Relaxed point defects in CuGe12Si16P3 (P1)

Each is one defect in a periodic cell, named by the atoms that it adds and removes. Nearby atoms may have rearranged, and its site needn't be the most stable one. Unless it was free, the lattice is the bulk crystal's, which may come from another functional.

One interstitial Cl atom (ClCu2Ge24P6Si32, charge -1), loosely relaxed in r2SCAN:
65
Lattice="-3.3647 9.7083 0.0005 -5.6036 1.1777 10.145 7.8337 1.1761 10.1457" pbc="T T T"
Cu -3.347 9.665 0.003
Si -2.362 5.398 0.966
Si 0.973 2.561 2.327
Ge -1.212 5.752 3.048
Ge -1.263 8.131 3.568
Si -3.565 8.816 3.685
Si -0.144 1.419 4.009
Ge -2.377 2.289 4.24
Si -2.335 4.599 4.806
Ge 2.131 5.354 4.96
Si -4.577 7.724 5.487
Si -0.118 8.444 5.666
Si -3.447 1.105 6.013
Si 3.246 1.036 6.071
Ge 0.974 1.781 6.065
Ge 0.977 4.124 6.701
Si -1.258 4.927 6.831
Ge -1.254 7.231 7.421
Si -3.49 8.116 7.522
Si 3.162 8.155 7.587
Ge 4.579 1.52 8
Ge -3.33 10.429 8.014
Ge -2.304 1.361 8.113
Ge 4.47 3.9 8.536
Ge -2.339 3.761 8.631
Ge -4.668 4.564 8.808
Ge 2.122 4.627 8.798
Ge -4.635 6.975 9.279
Ge 2.03 6.977 9.313
P -0.189 7.793 9.449
Cu 1.498 1.708 9.474
P -6.881 7.796 9.456
P -6.89 10.041 9.903
P 3.662 1.556 10.073
P -5.724 3.362 10.515
P 0.951 3.572 10.541
Si 5.59 4.249 10.624
Si -1.198 4.266 10.675
Si -1.246 6.559 11.046
Cl -2.038 9.861 11.107
Si -3.536 7.147 11.399
Si 3.228 7.351 11.353
Si 3.342 9.658 11.728
Si -5.727 10.392 11.858
Si 1.147 10.431 11.943
Si 4.358 3.031 12.231
Si -3.702 9.305 12.215
Si -2.367 3.019 12.296
Si 2.117 3.81 12.479
Si 2.166 6.098 13.017
Si -4.613 5.991 13.064
Ge -0.099 6.895 13.129
Ge -0.134 9.28 13.682
Si -2.438 9.958 14.054
Si 0.99 2.605 14.163
Ge -1.262 3.389 14.43
Si -1.224 5.765 14.896
Ge 3.259 6.574 15.09
Si -3.513 8.847 15.745
Si 1.056 9.708 15.742
Ge 2.116 2.966 16.238
Ge 2.078 5.339 16.803
Si -0.112 6.263 16.909
Ge -0.162 8.606 17.46
Ge -2.125 11.623 18.228

One interstitial Cl atom (ClCu2Ge24P6Si32, charge +1), loosely relaxed in r2SCAN:
65
Lattice="-3.3647 9.7083 0.0005 -5.6036 1.1777 10.145 7.8337 1.1761 10.1457" pbc="T T T"
Cu 0.34 0.105 0.613
Si -2.367 5.44 0.96
Ge -1.203 5.804 3.031
Ge -1.272 8.194 3.506
Si -3.56 8.907 3.707
Si -0.166 1.515 4.031
Ge -2.412 2.283 4.257
Si -2.353 4.635 4.786
Si -4.593 7.78 5.459
Si -0.118 8.543 5.585
Si 3.05 1.131 5.96
Ge 0.825 1.876 6.125
Ge 0.954 4.236 6.664
Si -1.283 5.012 6.858
Ge -1.305 7.387 7.34
Si 3.201 8.049 7.491
Si -3.555 8.214 7.494
Ge 4.106 1.429 8.043
Ge -2.348 1.406 8.132
Ge -3.369 10.492 8.132
Ge -2.367 3.81 8.634
Ge 4.384 3.805 8.643
Ge 2.052 4.628 8.8
Ge -4.663 4.632 8.851
Ge -4.582 7.026 9.275
Ge 2.09 7.021 9.314
P -6.829 7.824 9.478
P -0.158 7.83 9.455
P -0.212 10.058 9.932
P -6.787 10.049 9.987
Cu 1.108 1.192 10.134
P 0.98 3.416 10.464
Si -1.147 4.277 10.635
P -5.647 3.581 10.72
Si 5.594 4.276 10.683
Si -1.254 6.612 11.104
Si -3.467 7.429 11.347
Si 3.251 7.428 11.358
Si -3.378 9.727 11.719
Si 3.291 9.705 11.796
Si 1.073 10.425 11.839
Si -5.588 10.426 11.904
Si -2.353 3.084 12.295
Si 4.325 3.07 12.272
Si 2.102 3.903 12.362
Si -4.541 3.943 12.617
Si -4.536 6.222 13.03
Si 2.158 6.168 12.978
Ge -0.085 6.986 13.169
Ge -0.153 9.377 13.635
Si -2.436 10.081 13.797
Si 0.97 2.708 13.993
Ge -1.272 3.474 14.419
Si -1.23 5.828 14.935
Ge 3.247 6.627 15.066
Ge -3.469 6.651 15.085
Si -3.488 8.976 15.576
Si 1.026 9.706 15.71
Ge 2.126 3.1 15.978
Si 4.336 2.267 16.192
Ge 2.092 5.391 16.82
Si -0.142 6.166 16.998
Ge -2.752 11.487 17.35
Ge -0.115 8.548 17.499
Cl 1.602 2.968 18.939

One interstitial Cl atom (ClCu2Ge24P6Si32, atomic moments summing to 0.4 μB), loosely relaxed in r2SCAN:
65
Lattice="-3.3647 9.7083 0.0005 -5.6036 1.1777 10.145 7.8337 1.1761 10.1457" pbc="T T T"
Cu 0.36 0.106 0.664
Si -2.33 5.461 0.956
Ge -1.175 5.813 3.029
Ge -1.217 8.212 3.532
Si -3.521 8.897 3.7
Si -0.101 1.503 4.033
Ge -2.352 2.273 4.272
Si -2.321 4.636 4.789
Si -4.557 7.775 5.465
Si -0.091 8.537 5.623
Si 3.163 1.128 6.035
Si -3.443 1.099 6.076
Ge 0.904 1.839 6.147
Ge 0.968 4.211 6.665
Si -1.265 5.01 6.869
Ge -1.279 7.383 7.369
Si 3.197 8.008 7.39
Si -3.541 8.181 7.516
Ge 4.248 1.462 8.135
Ge -3.336 10.461 8.138
Ge -2.302 1.412 8.201
Ge -2.348 3.817 8.65
Ge 4.409 3.853 8.65
Ge 2.071 4.646 8.79
Ge -4.672 4.615 8.853
Ge -4.634 7.022 9.287
Ge 2.136 7.047 9.29
P -0.121 7.831 9.472
P -6.856 7.899 9.495
P -0.17 10.065 9.959
Cu 1.148 1.188 10.125
P -6.623 10.125 10.189
P 1.011 3.415 10.452
P -5.701 3.497 10.65
Si -1.114 4.282 10.649
Si 5.594 4.304 10.699
Si -1.227 6.617 11.115
Si -3.453 7.419 11.333
Si 3.28 7.421 11.356
Si -3.275 9.711 11.744
Si 3.301 9.697 11.798
Si 1.091 10.422 11.872
Si -5.43 10.481 12.025
Si -2.307 3.095 12.321
Si 4.354 3.065 12.286
Si 2.119 3.883 12.365
Si -4.545 3.889 12.535
Si -4.529 6.169 12.983
Si 2.18 6.156 12.977
Ge -0.061 6.984 13.186
Ge -0.096 9.373 13.687
Si -2.379 10.047 13.827
Si 0.972 2.683 13.981
Ge -1.254 3.483 14.435
Si -1.21 5.812 14.937
Ge -3.468 6.579 15.046
Ge 3.27 6.617 15.07
Si -3.503 8.894 15.527
Si 1.059 9.696 15.757
Ge 2.163 3.12 15.939
Ge 2.088 5.389 16.818
Si -0.146 6.17 16.966
Ge -2.677 11.503 17.364
Ge -0.101 8.503 17.501
Cl 2.329 2.336 18.733

One interstitial C atom (CCu2Ge24P6Si32, charge +2), loosely relaxed in r2SCAN:
65
Lattice="-3.3647 9.7083 0.0005 -5.6036 1.1777 10.145 7.8337 1.1761 10.1457" pbc="T T T"
Si -2.356 5.391 0.967
Si 1.01 2.625 2.41
Ge -1.193 5.741 3.039
Ge -1.199 8.146 3.454
Si -3.526 8.865 3.623
Si -0.111 1.433 4.132
Ge -2.377 2.197 4.309
Si -2.34 4.562 4.794
Si -4.533 7.765 5.432
Si -0.072 8.472 5.554
Si 3.265 1.034 6.061
Si -3.448 1.06 6.136
Ge 1.029 1.772 6.248
Ge 0.986 4.153 6.709
Si -1.256 4.895 6.854
Ge -1.227 7.255 7.308
Si -3.487 8.015 7.492
Ge -2.24 1.345 8.249
Ge 4.319 1.329 8.179
Ge -3.254 10.237 8.194
Ge 4.37 3.738 8.681
Ge -2.342 3.769 8.681
Ge 2.125 4.704 8.781
Ge -4.683 4.515 8.87
Ge 2.206 7.065 9.194
Ge -4.61 6.916 9.279
P -0.105 7.659 9.422
P -6.844 7.773 9.466
P -0.379 9.853 9.903
C -2.187 9.946 9.969
P -6.885 10.026 9.95
Cu -8.919 10.85 10.178
Cu 1.03 2.04 10.321
P -5.72 3.343 10.614
P 0.972 4.091 10.707
Si 5.588 4.216 10.691
Si -1.272 4.358 10.729
Si -1.287 6.63 11.15
Si -3.507 7.333 11.348
Si 3.262 7.402 11.329
Si -3.261 9.624 11.552
Si 3.272 9.706 11.677
Si -5.537 10.407 11.781
Si 0.989 10.359 11.849
Si -2.354 3.023 12.336
Si 4.338 3.013 12.304
Si 2.176 3.936 12.619
Si -4.554 6.098 13.032
Si 2.212 6.209 13.059
Ge -0.065 6.949 13.205
Ge -0.116 9.33 13.7
Si -2.382 10.066 13.717
Si 1.038 2.646 14.205
Ge -1.221 3.407 14.454
Si -1.209 5.761 14.957
Ge -3.447 6.556 15.091
Ge 3.282 6.608 15.139
Si -3.46 8.923 15.491
Si 1.08 9.678 15.76
Ge 2.084 2.975 16.349
Ge 2.087 5.34 16.845
Si -0.148 6.117 17.03
Ge -0.139 8.507 17.486
Si -2.38 9.412 17.533
Ge -2.235 11.624 18.346

One interstitial C atom (CCu2Ge24P6Si32, charge +4), loosely relaxed in r2SCAN:
65
Lattice="-3.3647 9.7083 0.0005 -5.6036 1.1777 10.145 7.8337 1.1761 10.1457" pbc="T T T"
Si -2.347 5.447 0.931
Si 1.004 2.703 2.404
Ge -1.206 5.849 3.013
Ge -1.255 8.187 3.642
Si -3.52 8.925 3.682
Si -0.096 1.504 4.158
Ge -2.349 2.307 4.209
Si -2.337 4.645 4.766
Si -4.61 7.754 5.399
Si -0.054 8.519 5.649
Si 3.297 1.091 6.104
Ge 1.052 1.829 6.285
Ge 0.97 4.207 6.711
Si -1.276 4.956 6.858
Ge -1.24 7.327 7.358
Si -3.52 8.067 7.463
Ge -2.296 1.411 7.945
Ge 4.433 1.419 8.183
Ge -3.417 10.313 8.205
Ge 4.371 3.818 8.64
Ge -2.358 3.764 8.66
Ge -4.683 4.497 8.813
Ge 2.065 4.621 8.838
Ge -4.625 6.903 9.219
Ge 2.111 7.019 9.217
P -6.914 7.613 9.247
P -7.083 9.834 9.29
P -0.132 7.806 9.457
P -0.148 10.04 9.924
Cu 1.154 1.221 10.162
Cu -8.861 10.875 10.162
P -5.751 3.404 10.598
P 0.985 3.444 10.569
Si -1.16 4.27 10.679
Si 5.562 4.278 10.652
C -7.111 10.474 10.853
Si -1.264 6.618 11.085
Si -3.514 7.397 11.274
Si 3.273 7.429 11.269
Si -3.625 9.719 11.57
Si 3.331 9.718 11.751
Si 1.101 10.449 11.823
Si -5.777 10.613 12.039
Si 4.353 3.081 12.258
Si -2.344 3.201 12.419
Si 2.138 3.907 12.5
Si -4.591 6.194 12.987
Si 2.165 6.211 12.956
Ge -0.093 6.966 13.142
Ge -0.127 9.354 13.584
Si -2.406 10.126 13.619
Si 1.013 2.691 14.198
Ge -1.223 3.49 14.49
Si -1.23 5.815 14.909
Ge -3.469 6.599 15.06
Ge 3.254 6.592 15.061
Si -3.463 8.969 15.461
Si 1.019 9.687 15.67
Si 4.373 2.274 16.051
Ge 2.116 2.968 16.313
Ge 2.072 5.336 16.796
Si -0.168 6.087 16.94
Ge -0.188 8.419 17.332
Si -2.399 9.322 17.543
Ge -2.211 11.577 18.283

One interstitial C atom (CCu2Ge24P6Si32), loosely relaxed in r2SCAN:
65
Lattice="-3.3647 9.7083 0.0005 -5.6036 1.1777 10.145 7.8337 1.1761 10.1457" pbc="T T T"
Ge -1.22 5.838 2.978
Ge -1.241 8.282 3.354
Si -3.539 8.928 3.61
Si -0.108 1.524 4.035
Ge -2.374 2.258 4.34
Si -2.34 4.649 4.765
Si -4.603 7.796 5.371
Si -0.129 8.585 5.505
Si 3.212 1.132 6.057
Si -3.497 1.1 6.164
Ge 0.929 1.849 6.163
Ge 0.95 4.231 6.657
Si -1.274 5.059 6.834
Ge -1.306 7.438 7.282
Si -3.585 8.232 7.437
Si 3.164 8.202 7.426
Ge 4.441 1.381 8.112
Ge -3.395 10.493 8.151
Ge -2.383 1.458 8.316
Ge 4.356 3.773 8.632
Ge -2.327 3.879 8.617
Ge -4.662 4.614 8.809
Ge 2.043 4.633 8.806
Ge -4.659 7.017 9.21
Ge 2.106 7.041 9.226
P -7.028 7.466 9.269
P -0.149 7.88 9.419
P -0.174 10.11 9.887
Cu -5.383 1.21 10.092
Cu 1.146 1.227 10.116
C -6.537 10.614 10.065
P 0.977 3.452 10.522
P -7.416 9.202 10.526
P -5.697 3.403 10.558
Si -1.145 4.381 10.639
Si 5.549 4.141 10.689
Si 5.432 6.439 11.088
Si -1.288 6.71 11.067
Si 3.249 7.402 11.303
Si -3.545 7.507 11.294
Si 3.357 9.736 11.639
Si -3.452 9.823 11.656
Si -5.632 10.722 11.738
Si 1.08 10.398 11.799
Si 4.337 3.005 12.34
Si -2.336 3.249 12.344
Si -4.605 3.924 12.497
Si 2.111 3.88 12.455
Si -4.579 6.22 12.96
Si 2.148 6.178 12.971
Ge -0.106 7.003 13.158
Ge -0.155 9.395 13.608
Si -2.47 10.107 13.746
Si 0.99 2.701 14.154
Ge -1.255 3.497 14.45
Si -1.252 5.819 14.909
Ge -3.489 6.648 15.053
Ge 3.245 6.621 15.055
Si -3.515 9.001 15.536
Si 1.014 9.725 15.695
Ge 2.079 3.009 16.244
Ge 2.082 5.369 16.804
Si -0.177 6.102 16.951
Ge -0.242 8.44 17.31
Ge -2.149 11.649 18.246

One interstitial C atom (CCu2Ge24P6Si32, charge +1, atomic moments summing to 0.5 μB), loosely relaxed in r2SCAN:
65
Lattice="-3.3647 9.7083 0.0005 -5.6036 1.1777 10.145 7.8337 1.1761 10.1457" pbc="T T T"
Ge -1.227 5.836 2.976
Ge -1.237 8.276 3.346
Si -3.534 8.937 3.609
Si -0.105 1.522 4.086
Ge -2.373 2.263 4.352
Si -2.339 4.652 4.77
Si -4.602 7.797 5.364
Si -0.129 8.587 5.493
Si 3.227 1.126 6.064
Si -3.495 1.099 6.164
Ge 0.961 1.858 6.222
Ge 0.954 4.244 6.67
Si -1.275 5.056 6.837
Ge -1.289 7.433 7.278
Si -3.577 8.196 7.444
Ge 4.456 1.391 8.108
Ge -3.466 10.45 8.17
Ge -2.421 1.477 8.331
Ge 4.366 3.776 8.638
Ge -2.334 3.892 8.624
Ge -4.677 4.594 8.82
Ge 2.061 4.646 8.804
Ge -4.679 6.991 9.202
Ge 2.118 7.05 9.207
P -7.04 7.468 9.272
P -0.139 7.871 9.414
P -0.145 10.093 9.886
Cu -5.396 1.217 10.09
Cu 1.167 1.245 10.102
C -6.559 10.616 10.066
P 0.981 3.475 10.529
P -7.437 9.206 10.529
P -5.704 3.392 10.58
Si -1.15 4.382 10.642
Si 5.548 4.141 10.697
Si 5.428 6.438 11.089
Si -1.281 6.708 11.063
Si 3.251 7.409 11.295
Si -3.547 7.48 11.269
Si 3.361 9.738 11.637
Si -3.5 9.8 11.601
Si -5.657 10.741 11.729
Si 1.093 10.402 11.811
Si 4.342 3.007 12.35
Si -2.335 3.259 12.353
Si -4.603 3.927 12.521
Si 2.122 3.894 12.471
Si -4.586 6.224 12.965
Si 2.146 6.192 12.967
Ge -0.109 7.001 13.156
Ge -0.139 9.389 13.605
Si -2.442 10.127 13.683
Si 0.993 2.707 14.155
Ge -1.254 3.499 14.455
Si -1.247 5.819 14.911
Ge -3.482 6.645 15.046
Ge 3.248 6.621 15.06
Si -3.517 9.003 15.482
Si 1.018 9.726 15.699
Ge 2.074 3.005 16.254
Ge 2.08 5.364 16.804
Si -0.175 6.101 16.952
Ge -0.238 8.438 17.306
Si -2.433 9.384 17.528
Ge -2.148 11.635 18.25

One interstitial C atom (CCu2Ge24P6Si32, charge +3, atomic moments summing to 0.5 μB), loosely relaxed in r2SCAN:
65
Lattice="-3.3647 9.7083 0.0005 -5.6036 1.1777 10.145 7.8337 1.1761 10.1457" pbc="T T T"
Si 0.961 2.771 2.412
Ge -1.229 5.888 2.972
Ge -1.275 8.282 3.467
Si -3.561 8.965 3.571
Si -0.126 1.521 4.128
Ge -2.387 2.288 4.351
Si -2.345 4.667 4.765
Si -4.621 7.779 5.344
Si -0.104 8.558 5.541
Si 3.25 1.105 6.094
Ge 0.999 1.841 6.256
Ge 0.965 4.218 6.691
Si -1.277 4.98 6.848
Ge -1.261 7.362 7.305
Si -3.548 8.106 7.435
Si 3.165 8.15 7.393
Ge -2.395 1.406 8.249
Ge 4.405 1.404 8.177
Ge -3.445 10.352 8.191
Ge -2.328 3.811 8.69
Ge 4.359 3.801 8.673
Ge -4.664 4.434 8.809
Ge 2.041 4.599 8.842
Ge -4.58 6.778 9.157
Ge 2.085 6.996 9.204
P -6.906 7.399 9.234
P -0.15 7.84 9.426
P -5.908 9.228 9.84
P -0.198 10.063 9.918
Cu -5.401 1.204 10.149
Cu 1.109 1.208 10.178
C -6.925 10.515 10.41
P -5.764 3.411 10.62
P 0.971 3.436 10.596
Si 5.543 4.245 10.71
Si -1.14 4.349 10.695
Si 5.439 6.558 11.069
Si -1.251 6.67 11.089
Si -3.52 7.374 11.239
Si 3.245 7.424 11.254
Si -3.724 9.696 11.488
Si 3.301 9.73 11.587
Si 1.077 10.442 11.811
Si -5.806 10.8 11.893
Si 4.342 3.056 12.348
Si -2.363 3.32 12.422
Si 2.128 3.909 12.531
Si -4.603 6.233 12.982
Si 2.155 6.212 12.965
Ge -0.094 6.992 13.168
Ge -0.157 9.381 13.589
Si -2.461 10.132 13.569
Si 0.985 2.672 14.208
Ge -1.246 3.499 14.503
Si -1.236 5.823 14.929
Ge -3.474 6.635 15.056
Ge 3.239 6.605 15.066
Si -3.495 8.994 15.432
Si 1.001 9.705 15.681
Si 4.32 2.25 16.272
Ge 2.056 2.957 16.358
Ge 2.057 5.325 16.804
Si -0.182 6.105 16.975
Ge -0.224 8.44 17.322
Ge -2.248 11.541 18.379

One interstitial Fe atom (Cu2FeGe24P6Si32, charge +2, atomic moments summing to 3.4 μB), relaxed in r2SCAN:
65
Lattice="-3.3647 9.7083 0.0005 -5.6036 1.1777 10.145 7.8337 1.1761 10.1457" pbc="T T T"
Si -2.364 5.432 0.956
Ge -1.196 5.801 3.018
Ge -1.26 8.19 3.501
Si -3.56 8.879 3.632
Si -0.116 1.518 4.031
Ge -2.382 2.289 4.246
Si -2.322 4.63 4.784
Si -4.643 7.67 5.368
Si -0.088 8.529 5.568
Fe -4.509 9.976 5.876
Si 3.244 1.092 6.056
Ge 1 1.87 6.174
Ge 0.961 4.234 6.691
Si -1.278 5.002 6.859
Ge -1.275 7.383 7.321
Si -3.549 8.171 7.438
Si 3.175 8.174 7.457
Ge 4.405 1.397 8.128
Ge -3.368 10.464 8.145
Ge -2.358 1.429 8.173
Ge -2.362 3.832 8.648
Ge 4.366 3.797 8.64
Ge -4.679 4.616 8.842
Ge 2.056 4.61 8.84
Ge -4.614 7.028 9.253
Ge 2.111 7.011 9.25
P -0.138 7.823 9.445
P -6.861 7.821 9.454
P -6.906 10.048 9.942
P -0.169 10.055 9.9
Cu -5.582 1.196 10.138
Cu 1.145 1.179 10.151
P 0.985 3.397 10.536
P -5.732 3.402 10.562
Si -1.139 4.27 10.658
Si 5.575 4.269 10.654
Si -1.243 6.612 11.095
Si -3.463 7.414 11.318
Si 3.252 7.423 11.315
Si -3.419 9.713 11.688
Si 3.289 9.73 11.689
Si -5.637 10.41 11.847
Si 1.062 10.419 11.833
Si -2.352 3.055 12.289
Si 4.34 3.058 12.269
Si -4.574 3.873 12.474
Si 2.11 3.857 12.476
Si -4.55 6.166 12.986
Si 2.153 6.159 12.956
Ge -0.088 6.979 13.17
Ge -0.161 9.374 13.625
Si -2.444 10.083 13.775
Si 1.002 2.674 14.191
Ge -1.254 3.451 14.424
Si -1.228 5.804 14.928
Ge 3.246 6.506 15.059
Ge -3.465 6.614 15.067
Si -3.479 8.95 15.548
Si 1.002 9.674 15.714
Si 4.348 2.271 16.204
Ge 2.062 2.986 16.316
Ge 2.067 5.35 16.852
Si -0.158 6.164 16.999
Ge -0.171 8.539 17.494
Ge -2.239 11.601 18.305

One interstitial Fe atom (Cu2FeGe24P6Si32, charge +4), loosely relaxed in r2SCAN:
65
Lattice="-3.3647 9.7083 0.0005 -5.6036 1.1777 10.145 7.8337 1.1761 10.1457" pbc="T T T"
Si -2.325 5.379 0.945
Fe 0.929 0.274 1.81
Si 1.036 2.677 2.437
Ge -1.194 5.758 3.013
Ge -1.228 8.14 3.522
Si -3.493 8.883 3.674
Si -0.132 1.475 4.116
Ge -2.393 2.258 4.291
Si -2.33 4.616 4.795
Si -4.611 7.759 5.406
Si -0.058 8.548 5.584
Si 3.181 1.103 6.069
Ge 0.929 1.819 6.269
Ge 0.968 4.211 6.699
Si -1.263 4.992 6.858
Ge -1.247 7.368 7.33
Si -3.529 8.129 7.485
Ge 4.308 1.427 8.131
Ge -2.42 1.438 8.184
Ge -3.473 10.371 8.225
Ge -2.353 3.832 8.655
Ge 4.366 3.807 8.655
Ge 2.061 4.627 8.842
Ge -4.686 4.544 8.864
Ge 2.131 7.025 9.227
Ge -4.631 6.964 9.273
P -0.112 7.818 9.448
P -6.88 7.824 9.476
P -0.155 10.04 9.929
P -6.916 10.058 10.047
Cu 1.158 1.215 10.135
P 0.983 3.428 10.545
P -5.706 3.332 10.663
Si 5.575 4.202 10.682
Si -1.147 4.279 10.661
Si -1.222 6.616 11.099
Si -3.453 7.384 11.308
Si 3.317 7.427 11.282
Si -3.44 9.687 11.633
Si 3.404 9.758 11.64
Si 1.136 10.453 11.817
Si -5.621 10.46 11.89
Si -2.332 3.083 12.332
Si 4.327 3.067 12.314
Si 2.116 3.914 12.477
Si -4.537 6.174 13.003
Si 2.185 6.216 12.972
Ge -0.068 6.984 13.169
Ge -0.082 9.367 13.614
Si -2.365 10.127 13.695
Si 0.983 2.709 14.169
Ge -1.272 3.468 14.478
Si -1.206 5.825 14.943
Ge -3.45 6.599 15.079
Ge 3.266 6.593 15.082
Si -3.455 8.959 15.458
Si 1.021 9.707 15.721
Si 4.319 2.265 16.216
Ge 2.068 3.028 16.272
Ge 2.069 5.37 16.845
Si -0.151 6.17 17.02
Ge -0.152 8.542 17.481
Si -2.414 9.321 17.544
Ge -2.394 11.595 18.113
Cu 2.153 2.371 19.978

One interstitial Fe atom (Cu2FeGe24P6Si32, atomic moments summing to 2.2 μB), relaxed in r2SCAN:
65
Lattice="-3.3647 9.7083 0.0005 -5.6036 1.1777 10.145 7.8337 1.1761 10.1457" pbc="T T T"
Si -2.361 5.442 0.945
Ge -1.219 5.811 3.022
Ge -1.264 8.205 3.498
Si -3.555 8.895 3.633
Si -0.114 1.494 4.021
Ge -2.374 2.261 4.27
Si -2.348 4.624 4.783
Ge 2.113 5.399 4.907
Si -4.604 7.772 5.404
Si -0.092 8.531 5.576
Si 3.227 1.101 6.058
Ge 0.949 1.809 6.139
Ge 0.952 4.176 6.669
Si -1.276 4.996 6.853
Ge -1.292 7.375 7.321
Si -3.547 8.195 7.447
Si 3.167 8.156 7.45
Ge -2.298 1.423 8.113
Ge 4.404 1.382 8.137
Ge -3.331 10.457 8.125
Ge -2.366 3.818 8.637
Ge 4.357 3.791 8.642
Ge -4.689 4.625 8.833
Ge 2.037 4.592 8.821
Ge -4.612 7.037 9.247
Ge 2.083 6.993 9.266
P -0.151 7.838 9.446
P -6.873 7.878 9.482
Fe 4.395 8.471 9.637
P -6.81 10.108 9.942
P -0.184 10.078 9.92
Cu -5.56 1.205 10.115
Cu 1.125 1.182 10.136
P -5.747 3.401 10.537
P 0.976 3.395 10.535
Si -1.15 4.278 10.656
Si 5.555 4.278 10.659
Si -1.259 6.621 11.098
Si -3.481 7.436 11.33
Si 3.199 7.389 11.372
Si -3.39 9.739 11.715
Si 3.312 9.691 11.693
Si 1.088 10.406 11.827
Si -5.612 10.443 11.881
Si 4.346 3.047 12.281
Si -2.366 3.076 12.301
Si 2.104 3.824 12.471
Si -4.612 3.862 12.465
Si 2.151 6.108 13.002
Si -4.575 6.157 12.957
Ge -0.088 6.973 13.172
Ge -0.137 9.37 13.643
Si -2.437 10.051 13.812
Si 0.994 2.652 14.18
Ge -1.256 3.446 14.427
Si -1.238 5.797 14.93
Ge 3.24 6.6 15.075
Si -3.492 8.909 15.557
Si 1.013 9.709 15.725
Si 4.342 2.282 16.203
Ge 2.082 3.01 16.269
Ge 2.067 5.372 16.829
Si -0.174 6.156 16.998
Ge -0.155 8.519 17.472
Ge -2.226 11.615 18.212

One interstitial Fe atom (Cu2FeGe24P6Si32, charge +1, atomic moments summing to 2.8 μB), loosely relaxed in r2SCAN:
65
Lattice="-3.3647 9.7083 0.0005 -5.6036 1.1777 10.145 7.8337 1.1761 10.1457" pbc="T T T"
Si -2.349 5.421 0.964
Ge -1.204 5.807 3.037
Ge -1.259 8.198 3.502
Si -3.548 8.889 3.633
Si -0.114 1.489 4.028
Ge -2.371 2.258 4.271
Si -2.346 4.616 4.786
Si -4.597 7.764 5.404
Si -0.094 8.533 5.583
Si 3.212 1.101 6.054
Ge 0.94 1.821 6.146
Ge 0.953 4.192 6.667
Si -1.277 4.99 6.855
Ge -1.29 7.369 7.324
Si -3.54 8.204 7.446
Si 3.183 8.129 7.461
Ge -2.308 1.41 8.112
Ge 4.383 1.372 8.136
Ge -3.333 10.464 8.135
Ge -2.366 3.806 8.639
Ge 4.352 3.783 8.639
Ge -4.678 4.626 8.825
Ge 2.029 4.573 8.826
Ge -4.592 7.031 9.241
Ge 2.073 6.983 9.26
P -0.155 7.834 9.449
P -6.873 7.834 9.463
Fe 4.392 8.599 9.625
P -6.843 10.088 9.928
P -0.194 10.069 9.92
Cu 1.125 1.186 10.141
Cu -5.585 1.273 10.132
P 0.975 3.393 10.548
P -5.742 3.453 10.552
Si -1.152 4.268 10.655
Si 5.544 4.265 10.657
Si -1.257 6.61 11.096
Si -3.476 7.428 11.328
Si 3.217 7.382 11.351
Si -3.401 9.731 11.698
Si 3.309 9.713 11.688
Si 1.073 10.402 11.824
Si -5.629 10.426 11.868
Si 4.343 3.044 12.29
Si -2.373 3.064 12.293
Si 2.107 3.837 12.476
Si -4.603 3.867 12.491
Si 2.16 6.125 13.011
Si -4.562 6.168 12.975
Ge -0.087 6.973 13.166
Ge -0.142 9.364 13.64
Si -2.436 10.066 13.788
Si 0.988 2.661 14.179
Ge -1.267 3.439 14.422
Si -1.236 5.792 14.921
Ge -3.476 6.602 15.068
Ge 3.248 6.592 15.083
Si -3.484 8.95 15.549
Si 1.026 9.704 15.713
Si 4.346 2.271 16.198
Ge 2.09 2.998 16.269
Ge 2.076 5.359 16.831
Si -0.167 6.124 16.99
Ge -0.142 8.49 17.446
Ge -2.235 11.638 18.229

One interstitial Fe atom (Cu2FeGe24P6Si32, charge +3, atomic moments summing to 1.6 μB), loosely relaxed in r2SCAN:
65
Lattice="-3.3647 9.7083 0.0005 -5.6036 1.1777 10.145 7.8337 1.1761 10.1457" pbc="T T T"
Si -2.34 5.435 0.943
Ge -1.198 5.79 3.026
Ge -1.252 8.171 3.497
Si -3.531 8.916 3.578
Si -0.114 1.489 4.074
Ge -2.369 2.279 4.285
Si -2.338 4.629 4.79
Si -4.585 7.769 5.361
Si -0.078 8.535 5.567
Si -3.457 1.096 6.07
Si 3.224 1.091 6.066
Ge 0.967 1.831 6.195
Ge 0.966 4.194 6.689
Si -1.266 4.979 6.857
Ge -1.277 7.354 7.307
Si -3.542 8.155 7.439
Si 3.205 8.164 7.499
Ge -3.406 10.401 8.147
Ge -2.343 1.4 8.164
Ge 4.34 1.406 8.155
Ge -2.337 3.799 8.655
Ge 4.369 3.8 8.672
Ge -4.65 4.6 8.833
Ge 2.045 4.569 8.84
Ge -4.606 6.99 9.231
Ge 2.079 6.957 9.238
P -6.842 7.827 9.442
P -0.152 7.806 9.423
P -0.189 10.035 9.93
P -6.89 10.053 9.938
Cu 1.137 1.204 10.108
Cu -5.551 1.231 10.181
P -5.716 3.438 10.564
P 0.986 3.4 10.59
Si -1.14 4.27 10.676
Si 5.583 4.272 10.679
Si -1.233 6.607 11.093
Si -3.468 7.366 11.3
Si 3.265 7.398 11.278
Si -3.489 9.673 11.555
Si 3.265 9.696 11.641
Si 1.069 10.446 11.823
Si -5.67 10.441 11.851
Si -2.364 3.079 12.312
Si 4.359 3.074 12.31
Si -4.593 3.879 12.518
Si 2.136 3.864 12.523
Si -4.552 6.17 13.005
Si 2.175 6.165 12.963
Ge -0.078 6.94 13.17
Ge -0.127 9.328 13.583
Si -2.433 10.079 13.601
Si 1.008 2.643 14.218
Ge -1.248 3.427 14.448
Si -1.224 5.784 14.928
Ge 3.258 6.605 15.049
Ge -3.445 6.614 15.084
Si -3.459 8.969 15.474
Si 1.021 9.704 15.71
Fe -1.427 10.468 15.715
Ge 2.104 3.051 16.465
Ge 2.067 5.428 16.835
Si -0.184 6.146 17.001
Ge -0.141 8.511 17.493
Ge -2.323 11.577 18.412
